Relaxed crystal structures

LaScHfO5 (I4/mmm), relaxed in r2SCAN:
{"group": "I4/mmm", "cell": {"a": 5.565, "c": 16.738}, "sites": [["La", "4d", 0, 0.5, 0.25], ["Sc", "4e", 0, 0, 0.1127], ["Hf", "4e", 0, 0, 0.3847], ["O", "2a", 0, 0, 0], ["O", "2b", 0, 0, 0.5], ["O", "16m", 0.2459, 0.2459, 0.3412]]}

LaScHfO5 (Pbam), relaxed in r2SCAN:
{"group": "Pbam", "cell": {"a": 7.88, "b": 9.018, "c": 6.211}, "sites": [["La", "4g", 0.142, 0.33, 0], ["Sc", "4e", 0, 0, 0.2447], ["Hf", "4h", 0.1194, 0.6503, 0.5], ["O", "4f", 0, 0.5, 0.2868], ["O", "4g", 0.1637, 0.0584, 0], ["O", "4h", 0.1475, 0.0901, 0.5], ["O", "8i", 0.1141, 0.7906, 0.2455]]}

LaScHfO5 (P21/c), relaxed in r2SCAN:
{"group": "P2_1/c", "cell": {"a": 6.658, "b": 6.498, "c": 9.169, "beta": 92.94}, "sites": [["La", "4e", 0.4682, 0.0852, 0.1675], ["Sc", "4e", 0.9772, -0.073, 0.1716], ["Hf", "4e", 0.2428, 0.572, 0.0045], ["O", "4e", 0.0308, 0.1274, 0.3884], ["O", "4e", 0.1937, 0.5757, 0.4938], ["O", "4e", 0.4702, 0.1796, 0.4388], ["O", "4e", 0.2588, 0.8477, 0.2855], ["O", "4e", 0.2644, 0.3873, 0.1954]]}

LaScHfO5 (Pbam), relaxed in r2SCAN:
{"group": "Pbam", "cell": {"a": 7.73, "b": 9.145, "c": 6.252}, "sites": [["La", "4g", 0.1274, 0.333, 0], ["Hf", "4e", 0, 0, 0.2501], ["Sc", "4h", 0.107, 0.6467, 0.5], ["O", "4f", 0, 0.5, 0.278], ["O", "4g", 0.1635, 0.0579, 0], ["O", "4h", 0.1509, 0.0794, 0.5], ["O", "8i", 0.1102, 0.7942, 0.2422]]}

LaScHfO5 (P21), relaxed in r2SCAN:
{"group": "P2_1", "cell": {"a": 7.8, "b": 9.069, "c": 6.231, "beta": 89.98}, "sites": [["La", "2a", 0.8788, 0.331, 0.0015], ["La", "2a", 0.6084, 0.6675, 1.0034], ["Hf", "2a", 0.7515, -0.0016, 0.2494], ["Sc", "2a", 0.7524, -0.0019, 0.7537], ["Hf", "2a", 0.8583, 0.6499, 0.504], ["Sc", "2a", 0.6313, 0.3509, 0.5047], ["O", "2a", 0.7403, 0.5058, 0.2849], ["O", "2a", 0.7402, 0.506, 0.7188], ["O", "2a", 0.916, 0.0551, 0.0065], ["O", "2a", 0.5891, 0.939, 0.0062], ["O", "2a", 0.9091, 0.0762, 0.4994], ["O", "2a", 0.6122, 0.9022, 0.4988], ["O", "2a", 0.8711, 0.7913, 0.2456], ["O", "2a", 0.8709, 0.7905, 0.7578], ["O", "2a", 0.6441, 0.2049, 0.2464], ["O", "2a", 0.6449, 0.2066, 0.7595]]}

LaScHfO5 (C2/m), relaxed in r2SCAN:
{"group": "C2/m", "cell": {"a": 8.111, "b": 8.168, "c": 6.999, "beta": 107.75}, "sites": [["La", "4g", 0, 0.2503, 0], ["Sc", "4i", 0.1822, 0, 0.7183], ["Hf", "4i", 0.3299, 0, 0.308], ["O", "4i", 0.0641, 0, 0.2461], ["O", "4i", 0.329, 0, 0.0032], ["O", "4i", 0.3944, 0, 0.6154], ["O", "8j", 0.1855, 0.2525, 0.7559]]}

LaScHfO5 (C2/m), relaxed in r2SCAN:
{"group": "C2/m", "cell": {"a": 16.409, "b": 3.561, "c": 7.634, "beta": 103.49}, "sites": [["Hf", "2a", 0, 0, 0], ["Hf", "2c", 0, 0, 0.5], ["Sc", "4i", 0.1808, 0.5, 0.3408], ["La", "4i", 0.1662, 0.5, 0.83], ["O", "4i", 0.0477, 0, 0.7731], ["O", "4i", 0.0767, 0.5, 0.093], ["O", "4i", 0.0787, 0.5, 0.4892], ["O", "4i", 0.2329, 0, 0.3799], ["O", "4i", 0.2531, 0, 0.865]]}

LaScHfO5 (Pnma), relaxed in r2SCAN:
{"group": "Pnma", "cell": {"a": 7.236, "b": 5.477, "c": 10.273}, "sites": [["La", "4c", 0.1254, 0.25, 0.1054], ["Sc", "4c", 0.1133, 0.25, 0.7732], ["Hf", "4c", 0.1315, 0.25, 0.479], ["O", "4c", 0.3464, 0.25, 0.6563], ["O", "8d", 0.0511, 0.514, 0.6225], ["O", "8d", 0.167, 0.5081, 0.9133]]}

LaScHfO5 (Pnma), relaxed in r2SCAN:
{"group": "Pnma", "cell": {"a": 7.421, "b": 5.446, "c": 10.419}, "sites": [["La", "4c", 0.1312, 0.25, 0.0937], ["Hf", "4c", 0.1277, 0.25, 0.7649], ["Sc", "4c", 0.1178, 0.25, 0.466], ["O", "4c", 0.3692, 0.25, 0.672], ["O", "8d", 0.0712, 0.5081, 0.6198], ["O", "8d", 0.1713, 0.5067, 0.9081]]}

LaScHfO5 (Pnnm), relaxed in r2SCAN:
{"group": "Pnnm", "cell": {"a": 6.551, "b": 9.141, "c": 6.748}, "sites": [["La", "4g", 0.0005, 0.3248, 0], ["Sc", "4e", 0, 0, 0.2588], ["Hf", "4g", 0.4581, 0.8235, 0], ["O", "4f", 0, 0.5, 0.298], ["O", "4g", 0.153, 0.9058, 0], ["O", "4g", 0.3586, 0.3885, 0], ["O", "8h", 0.1647, 0.1979, 0.2735]]}

LaScHfO5 (Cc), relaxed in r2SCAN:
{"group": "Cc", "cell": {"a": 5.217, "b": 15.69, "c": 5.361, "beta": 91.13}, "sites": [["La", "4a", 0, 0.2237, 0], ["Sc", "4a", 0.0205, 0.4167, 0.5261], ["Hf", "4a", 0.1112, 0.0847, 0.5123], ["O", "4a", 0.3055, 0.1671, 0.2603], ["O", "4a", 0.3088, 0.371, 0.7942], ["O", "4a", 0.3119, 0.0029, 0.271], ["O", "4a", 0.322, 0.1638, 0.7529], ["O", "4a", 0.3409, 0.4121, 0.2978]]}

YScHfO5 (Cc), relaxed in r2SCAN:
{"group": "Cc", "cell": {"a": 5.172, "b": 14.976, "c": 5.344, "beta": 90.1}, "sites": [["Y", "4a", 0, 0.2239, 0], ["Sc", "4a", 0.0108, 0.4109, 0.5098], ["Hf", "4a", 0.1047, 0.0909, 0.5033], ["O", "4a", 0.3013, 0.1775, 0.2544], ["O", "4a", 0.3071, 0.3751, 0.7662], ["O", "4a", 0.3001, 0.0019, 0.2561], ["O", "4a", 0.309, 0.1738, 0.7468], ["O", "4a", 0.3257, 0.394, 0.276]]}

YScHfO5 (I4/mmm), relaxed in r2SCAN:
{"group": "I4/mmm", "cell": {"a": 5.441, "c": 16.341}, "sites": [["Y", "4d", 0, 0.5, 0.25], ["Sc", "4e", 0, 0, 0.1158], ["Hf", "4e", 0, 0, 0.3816], ["O", "2a", 0, 0, 0], ["O", "2b", 0, 0, 0.5], ["O", "16m", 0.247, 0.247, 0.3349]]}

LaScHfO5 (P212121), relaxed in r2SCAN:
{"group": "P2_12_12_1", "cell": {"a": 10.419, "b": 3.799, "c": 11.457}, "sites": [["La", "4a", 0.1262, 0.236, 0.4684], ["Hf", "4a", 0.1434, 0.271, 0.7928], ["Sc", "4a", 0.1595, 0.2332, 0.1348], ["O", "4a", 0.5204, 0.458, 0.3382], ["O", "4a", 0.2648, 0.2415, 0.2934], ["O", "4a", 0.211, 0.241, 0.9626], ["O", "4a", 0.4748, 0.2644, 0.882], ["O", "4a", 0.2652, 0.2703, 0.6418]]}

LaScHfO5 (Pna21), relaxed in r2SCAN:
{"group": "Pna2_1", "cell": {"a": 9.787, "b": 5.943, "c": 6.789}, "sites": [["La", "4a", 0.1621, 0.0266, 0.5], ["Hf", "4a", 0.1846, 1.024, 0.009], ["Sc", "4a", -0.0107, 0.5407, 0.2466], ["O", "4a", 0.3841, 0.1041, -0.0094], ["O", "4a", 0.406, 0.1935, 0.4753], ["O", "4a", 0.1552, 0.284, 0.19], ["O", "4a", 0.4711, 0.5868, 0.3019], ["O", "4a", 0.2768, 0.8426, 0.2399]]}

LaScHfO5 (C2/m), relaxed in r2SCAN:
{"group": "C2/m", "cell": {"a": 6.505, "b": 10.904, "c": 7.437, "beta": 124.77}, "sites": [["Hf", "2a", 0, 0, 0], ["Hf", "2c", 0, 0, 0.5], ["La", "4g", 0, 0.3341, 0], ["Sc", "4h", 0, 0.2972, 0.5], ["O", "4i", 0.3308, 0.5, 0.1632], ["O", "8j", 0.2478, 0.1489, 0.1701], ["O", "8j", 0.2439, 0.1438, 0.5768]]}

LaScHfO5 (C2/m), relaxed in r2SCAN:
{"group": "C2/m", "cell": {"a": 6.441, "b": 11.102, "c": 7.378, "beta": 124.5}, "sites": [["Sc", "2a", 0, 0, 0], ["Sc", "2c", 0, 0, 0.5], ["La", "4g", 0, 0.3397, 0], ["Hf", "4h", 0, 0.2942, 0.5], ["O", "4i", 0.3168, 0.5, 0.1563], ["O", "8j", 0.2551, 0.153, 0.1787], ["O", "8j", 0.2385, 0.1465, 0.5692]]}

LaScHfO5 (Fdd2), relaxed in r2SCAN:
{"group": "Fdd2", "cell": {"a": 10.675, "b": 7.397, "c": 21.915}, "sites": [["Sc", "8a", 0, 0, 0.1023], ["Hf", "8a", 0, 0, 0.8948], ["Hf", "8a", 0, 0, 0.2539], ["Sc", "8a", 0, 0, 0.7456], ["La", "8a", 0, 0, 0.4188], ["La", "8a", 0, 0, 0.5801], ["O", "16b", 0.337, -0.0013, -0.0011], ["O", "16b", 0.1184, 0.9489, 0.8208], ["O", "16b", 0.1197, 0.0582, 0.1806], ["O", "16b", 0.1251, 0.546, 0.8269], ["O", "16b", 0.1289, 0.4559, 0.1698]]}

LaScHfO5 (Fddd), relaxed in r2SCAN:
{"group": "Fddd", "origin": 2, "cell": {"a": 7.372, "b": 22.107, "c": 10.636}, "sites": [["Hf", "16f", 0.125, 0.2297, 0.125], ["Sc", "16f", 0.125, 0.3803, 0.125], ["La", "16f", 0.125, 0.5457, 0.125], ["O", "16g", 0.125, 0.125, 0.4651], ["O", "32h", 0.0691, 0.3038, 0.2431], ["O", "32h", 0.6724, 0.2958, 0.2534]]}

AcScHfO5 (Pbam), relaxed in r2SCAN:
{"group": "Pbam", "cell": {"a": 8.105, "b": 9.155, "c": 6.23}, "sites": [["Ac", "4g", 0.1442, 0.3294, 0], ["Sc", "4e", 0, 0, 0.2475], ["Hf", "4h", 0.1206, 0.6462, 0.5], ["O", "4f", 0, 0.5, 0.2898], ["O", "4g", 0.1588, 0.0539, 0], ["O", "4h", 0.153, 0.0821, 0.5], ["O", "8i", 0.1062, 0.7891, 0.2524]]}

AcScHfO5 (Fdd2), relaxed in r2SCAN:
{"group": "Fdd2", "cell": {"a": 10.796, "b": 7.496, "c": 22.189}, "sites": [["Sc", "8a", 0, 0, 0.1023], ["Hf", "8a", 0, 0, 0.8977], ["Hf", "8a", 0, 0, 0.2532], ["Sc", "8a", 0, 0, 0.7493], ["Ac", "8a", 0, 0, 0.4199], ["Ac", "8a", 0, 0, 0.5818], ["O", "16b", 0.3315, -0.0012, 0.0003], ["O", "16b", 0.117, 0.9514, 0.8241], ["O", "16b", 0.1188, 0.0547, 0.1803], ["O", "16b", 0.1255, 0.5515, 0.8247], ["O", "16b", 0.1295, 0.4492, 0.1748]]}

LaScHfO5 (P212121), relaxed in r2SCAN:
{"group": "P2_12_12_1", "cell": {"a": 5.314, "b": 7.485, "c": 10.499}, "sites": [["La", "4a", 0.0445, 0.2315, 0.2536], ["Sc", "4a", 0.0026, 0.5757, 0.9345], ["Hf", "4a", 0.001, 0.0736, 0.9368], ["O", "4a", 0.1331, 0.1142, 0.7534], ["O", "4a", 0.1509, 0.5142, 0.3819], ["O", "4a", 0.1585, 0.514, 0.1172], ["O", "4a", 0.1896, 0.8281, 0.55], ["O", "4a", 0.1879, 0.8321, 0.949]]}
